Relaxed surfaces of TlTa13W6 (P4/nmm)

Miller indices refer to the conventional cell with roughly a = 3.2 Å, c = 67.3 Å. A slab's termination, or an adsorbate's site, needn't be the most stable one. Unless it was free, the lattice is the bulk crystal's, which may come from another functional.

A (112) slab (130 Ta, 10 Tl and 60 W atoms), relaxed in r2SCAN+rVV10 with the first 88 atoms held:
200
Lattice="4.5656 0 0 0 67.6959 0 0 0 28.3794" pbc="T T F"
W 2.283 31.014 11.747
Ta 0 63.84 11.677
Tl 2.283 65.933 11.819
Ta 0 32.588 11.853
Tl 0 0.993 12.005
Ta 2.283 34.338 11.971
Ta 2.283 3.086 12.147
W 0 35.912 12.078
Ta 2.283 37.487 12.184
Ta 0 4.784 12.261
Ta 0 39.237 12.302
W 2.283 6.345 12.367
W 2.283 40.812 12.409
Ta 0 7.95 12.476
Ta 0 42.386 12.515
Ta 2.283 9.685 12.593
Ta 2.283 44.136 12.634
W 0 11.264 12.7
W 0 45.711 12.74
Ta 2.283 12.839 12.806
Ta 2.283 47.285 12.846
Ta 0 14.587 12.924
W 2.283 16.162 13.031
Ta 0 49.036 12.965
Ta 0 17.736 13.137
W 2.283 50.61 13.071
Ta 0 52.185 13.178
Ta 2.283 19.487 13.255
Ta 2.283 53.933 13.296
W 0 21.061 13.362
W 0 55.508 13.402
Ta 2.283 22.636 13.468
Ta 2.283 57.087 13.509
Ta 0 24.386 13.587
Ta 0 58.822 13.626
W 2.283 25.961 13.693
W 2.283 60.427 13.735
Ta 0 27.535 13.799
Ta 0 61.988 13.84
Ta 2.283 29.285 13.918
W 0 30.86 14.024
Ta 2.283 63.686 13.955
Ta 2.283 32.434 14.131
Tl 0 65.779 14.097
Ta 0 34.184 14.249
Tl 2.283 0.839 14.283
Ta 0 2.932 14.424
W 2.283 35.758 14.355
Ta 2.283 4.63 14.539
Ta 0 37.333 14.462
W 0 6.191 14.645
Ta 2.283 39.083 14.58
W 0 40.658 14.686
Ta 2.283 7.796 14.753
Ta 2.283 42.232 14.793
Ta 0 9.532 14.87
Ta 0 43.982 14.911
W 2.283 11.11 14.977
W 2.283 45.557 15.018
Ta 0 12.685 15.084
Ta 0 47.131 15.124
Ta 2.283 14.433 15.202
Ta 2.283 48.882 15.242
W 0 16.008 15.308
W 0 50.456 15.349
Ta 2.283 17.582 15.415
Ta 0 19.333 15.533
Ta 2.283 52.031 15.455
W 2.283 20.907 15.639
Ta 0 53.779 15.573
Ta 0 22.482 15.746
W 2.283 55.354 15.68
Ta 0 56.933 15.787
Ta 2.283 24.232 15.864
Ta 2.283 58.668 15.904
W 0 25.807 15.971
W 0 60.274 16.012
Ta 2.283 27.381 16.077
Ta 2.283 61.834 16.118
Ta 0 29.131 16.195
Ta 0 63.532 16.233
W 2.283 30.706 16.302
Ta 0 32.281 16.408
Tl 2.283 65.625 16.374
Ta 2.283 34.03 16.526
Tl 0 0.685 16.56
W 0 35.604 16.633
Ta 2.283 2.778 16.702
Tl 0 1.919 6.877
Ta 0 5.144 7.864
W 2.283 6.661 7.916
Ta 0 8.223 7.984
Ta 2.283 3.339 8.095
Ta 2.283 10.042 8.108
W 0 11.576 8.202
Ta 2.283 13.119 8.311
Ta 0 14.932 8.433
W 2.283 16.47 8.536
Ta 0 18.011 8.642
Ta 2.283 19.827 8.765
W 0 21.367 8.867
Ta 2.283 22.906 8.973
Ta 0 24.724 9.097
W 2.283 26.265 9.198
Ta 0 27.804 9.305
Ta 2.283 29.624 9.43
W 0 31.164 9.531
Ta 2.283 32.704 9.641
Tl 2.283 0.798 9.677
Ta 0 34.521 9.764
Ta 0 3.147 9.9
W 2.283 36.062 9.861
Ta 0 37.603 9.972
Ta 2.283 4.999 10.081
W 0 6.543 10.118
Ta 2.283 39.42 10.095
Ta 2.283 8.133 10.2
W 0 40.961 10.193
Ta 0 9.846 10.317
Ta 2.283 42.503 10.304
W 2.283 11.425 10.417
Ta 0 44.32 10.427
Ta 0 13.009 10.522
W 2.283 45.86 10.524
Ta 2.283 14.737 10.644
Ta 0 47.402 10.635
W 0 16.319 10.748
Ta 2.283 49.22 10.759
Ta 2.283 17.901 10.857
W 0 50.763 10.857
Ta 0 19.633 10.974
Ta 2.283 52.306 10.967
W 2.283 21.216 11.079
Ta 0 54.126 11.092
Ta 0 22.799 11.188
W 2.283 55.677 11.188
Ta 2.283 24.532 11.304
Ta 0 57.223 11.301
W 0 26.115 11.41
Ta 2.283 59.021 11.412
Ta 2.283 27.697 11.518
W 0 60.612 11.52
Ta 0 29.43 11.636
Ta 2.283 62.121 11.607
Ta 2.283 37.188 16.744
Ta 0 4.497 16.772
W 2.283 6.006 16.859
Ta 0 38.921 16.861
Ta 0 7.597 16.968
W 2.283 40.503 16.969
Ta 2.283 9.395 17.079
Ta 0 42.086 17.075
W 0 10.941 17.191
Ta 2.283 43.819 17.192
Ta 2.283 12.492 17.287
W 0 45.402 17.3
Ta 0 14.312 17.413
Ta 2.283 46.985 17.405
W 2.283 15.855 17.523
Ta 0 48.717 17.523
Ta 0 17.398 17.621
W 2.283 50.299 17.631
Ta 2.283 19.216 17.744
Ta 0 51.881 17.735
W 0 20.758 17.856
Ta 2.283 53.61 17.857
Ta 2.283 22.298 17.953
W 0 55.193 17.962
Ta 0 24.116 18.075
Ta 2.283 56.772 18.063
W 2.283 25.657 18.187
Ta 0 58.485 18.179
Ta 0 27.198 18.284
W 2.283 60.075 18.261
Ta 0 61.619 18.299
Ta 2.283 29.015 18.407
W 0 30.556 18.518
Ta 2.283 63.471 18.479
Ta 2.283 32.097 18.615
Ta 0 33.914 18.738
Tl 0 65.82 18.702
W 2.283 35.454 18.849
Ta 0 36.994 18.949
Ta 2.283 38.814 19.075
W 0 40.353 19.182
Ta 2.283 41.894 19.283
Ta 0 43.712 19.406
W 2.283 45.251 19.512
Ta 0 46.791 19.614
Ta 2.283 48.607 19.737
W 0 50.148 19.843
Ta 2.283 51.686 19.947
Ta 0 53.5 20.068
W 2.283 55.042 20.178
Ta 0 56.576 20.271
Ta 0 63.279 20.284
Ta 2.283 58.396 20.396
W 0 59.957 20.463
Ta 2.283 61.474 20.515
Tl 2.283 64.699 21.503

A (113) slab (130 Ta, 10 Tl and 60 W atoms), relaxed in r2SCAN+rVV10 with the first 124 atoms held:
200
Lattice="4.5656 0 0 2.2828 67.888 0 0 0 30.5195" pbc="T T F"
W 2.283 21.04 11.75
Ta 4.566 44.127 11.797
Ta 4.566 22.61 11.909
Tl 4.566 0.798 11.992
W 2.283 45.697 11.956
Ta 2.283 24.356 12.086
Ta 4.566 47.266 12.115
Ta 2.283 2.886 12.204
W 4.566 25.925 12.246
Ta 2.283 49.013 12.292
Ta 4.566 4.578 12.376
Ta 2.283 27.496 12.405
W 2.283 6.135 12.533
W 4.566 50.582 12.451
Ta 4.566 29.241 12.582
Ta 2.283 52.152 12.61
Ta 4.566 7.736 12.696
W 2.283 30.811 12.741
Ta 4.566 53.896 12.787
Ta 2.283 9.466 12.871
Ta 4.566 32.381 12.9
W 2.283 55.466 12.946
W 4.566 11.04 13.031
Ta 2.283 34.125 13.077
Ta 4.566 57.04 13.106
Ta 2.283 12.61 13.19
W 4.566 35.696 13.236
Ta 2.283 58.77 13.281
Ta 4.566 14.354 13.367
Ta 2.283 37.265 13.395
W 4.566 60.372 13.444
W 2.283 15.924 13.526
Ta 4.566 39.01 13.572
Ta 2.283 61.928 13.602
Ta 4.566 17.494 13.685
W 2.283 40.581 13.732
Ta 4.566 63.621 13.773
Ta 2.283 19.24 13.862
Ta 4.566 42.151 13.891
W 4.566 20.81 14.021
Tl 2.283 65.708 13.985
Ta 2.283 43.896 14.068
Ta 2.283 22.38 14.181
W 4.566 45.466 14.227
Tl 2.283 0.568 14.263
Ta 4.566 24.125 14.358
Ta 2.283 47.036 14.386
Ta 4.566 2.655 14.475
W 2.283 25.695 14.517
Ta 2.283 4.348 14.647
Ta 4.566 48.782 14.563
Ta 4.566 27.266 14.676
W 2.283 50.352 14.722
W 4.566 5.904 14.805
Ta 2.283 29.011 14.853
Ta 4.566 51.922 14.882
Ta 2.283 7.506 14.967
W 4.566 30.58 15.012
Ta 4.566 9.236 15.142
Ta 2.283 53.666 15.058
Ta 2.283 32.151 15.171
W 4.566 55.236 15.218
W 2.283 10.81 15.302
Ta 4.566 33.895 15.348
Ta 2.283 56.81 15.377
Ta 4.566 12.38 15.461
W 2.283 35.465 15.507
Ta 2.283 14.124 15.638
Ta 4.566 58.54 15.553
Ta 4.566 37.035 15.667
W 2.283 60.141 15.715
W 4.566 15.694 15.797
Ta 2.283 38.78 15.844
Ta 4.566 61.698 15.873
Ta 2.283 17.263 15.956
W 4.566 40.351 16.003
Ta 2.283 63.39 16.044
Ta 4.566 19.01 16.133
Ta 2.283 41.92 16.162
W 2.283 20.579 16.293
Ta 4.566 43.666 16.339
Tl 4.566 65.478 16.256
Tl 4.566 0.338 16.535
Ta 4.566 22.15 16.452
W 2.283 45.236 16.498
Ta 2.283 23.895 16.629
Ta 2.283 2.425 16.746
Ta 4.566 46.806 16.657
W 4.566 25.465 16.788
Ta 2.283 48.552 16.834
Ta 4.566 4.118 16.918
Ta 2.283 27.035 16.947
W 4.566 50.122 16.993
W 2.283 5.674 17.076
Ta 4.566 28.78 17.124
Ta 4.566 7.275 17.238
Ta 2.283 51.692 17.153
W 2.283 30.35 17.283
Ta 4.566 53.435 17.329
Ta 2.283 9.006 17.414
Ta 4.566 31.92 17.442
W 2.283 55.005 17.489
W 4.566 10.58 17.573
Ta 2.283 33.665 17.619
Ta 4.566 56.58 17.648
Ta 2.283 12.15 17.732
W 4.566 35.235 17.779
Ta 2.283 58.31 17.824
Ta 4.566 13.893 17.909
Ta 2.283 36.805 17.938
W 4.566 59.911 17.986
W 2.283 15.464 18.068
Ta 4.566 38.55 18.115
Ta 2.283 61.467 18.144
Ta 4.566 17.033 18.227
W 2.283 40.12 18.274
Ta 4.566 63.16 18.316
Ta 2.283 18.779 18.405
Ta 4.566 41.69 18.433
Tl 2.283 65.248 18.527
W 4.566 20.349 18.564
Ta 2.283 43.436 18.61
Ta 2.283 21.919 18.723
W 4.566 45.006 18.769
Tl 4.565 2.205 6.606
Ta 2.283 3.608 7.857
Ta 4.566 5.265 7.89
W 2.283 6.727 8.08
Ta 4.566 8.283 8.201
Ta 2.283 10.003 8.399
W 4.566 11.531 8.55
Ta 2.283 13.069 8.702
Ta 4.566 14.858 8.888
W 2.283 16.392 9.045
Ta 4.566 17.928 9.202
Ta 2.283 19.735 9.387
W 4.565 21.269 9.541
Tl 2.283 1.277 9.6
Ta 2.283 22.803 9.704
Ta 4.566 3.189 9.79
Ta 4.566 24.614 9.888
W 2.283 26.151 10.037
Ta 2.283 4.887 10.164
Ta 4.566 27.687 10.199
W 4.566 6.445 10.274
Ta 2.283 8.026 10.446
Ta 2.283 29.499 10.382
W 4.566 31.036 10.531
Ta 4.566 9.727 10.618
Ta 2.283 32.572 10.694
W 2.283 11.297 10.761
Ta 4.566 12.872 10.917
Ta 4.566 34.384 10.878
W 2.283 35.921 11.026
Ta 2.283 14.588 11.094
W 4.566 16.164 11.25
Ta 4.566 37.458 11.189
Ta 2.283 17.739 11.411
Ta 2.283 39.269 11.372
W 4.566 40.809 11.517
Ta 4.566 19.462 11.587
Ta 2.282 42.347 11.675
Ta 4.566 23.699 18.845
Ta 2.283 46.583 18.932
W 2.283 25.237 19.002
Ta 4.566 26.777 19.147
Ta 4.566 48.306 19.109
Ta 2.283 28.588 19.33
W 2.283 49.882 19.27
Ta 4.566 51.458 19.425
W 4.566 30.125 19.493
Ta 2.283 31.662 19.642
Ta 2.283 53.173 19.602
Ta 4.566 33.474 19.826
W 4.566 54.749 19.759
Ta 2.283 56.319 19.902
W 2.283 35.01 19.988
Ta 4.566 36.547 20.137
Ta 4.566 58.019 20.073
W 2.283 59.601 20.245
Ta 2.283 38.359 20.321
Ta 4.566 61.159 20.355
W 4.566 39.894 20.483
Ta 2.283 41.432 20.632
Ta 2.283 62.857 20.729
Ta 4.566 43.242 20.816
Tl 4.566 64.769 20.92
W 2.283 44.777 20.978
Ta 4.566 46.311 21.132
Ta 2.283 48.118 21.318
W 4.566 49.654 21.475
Ta 2.283 51.188 21.632
Ta 4.566 52.977 21.817
W 2.283 54.515 21.97
Ta 4.566 56.043 22.12
Ta 2.283 57.762 22.318
W 4.566 59.318 22.44
Ta 2.283 60.781 22.63
Ta 4.566 62.438 22.663
Tl 2.283 63.841 23.914
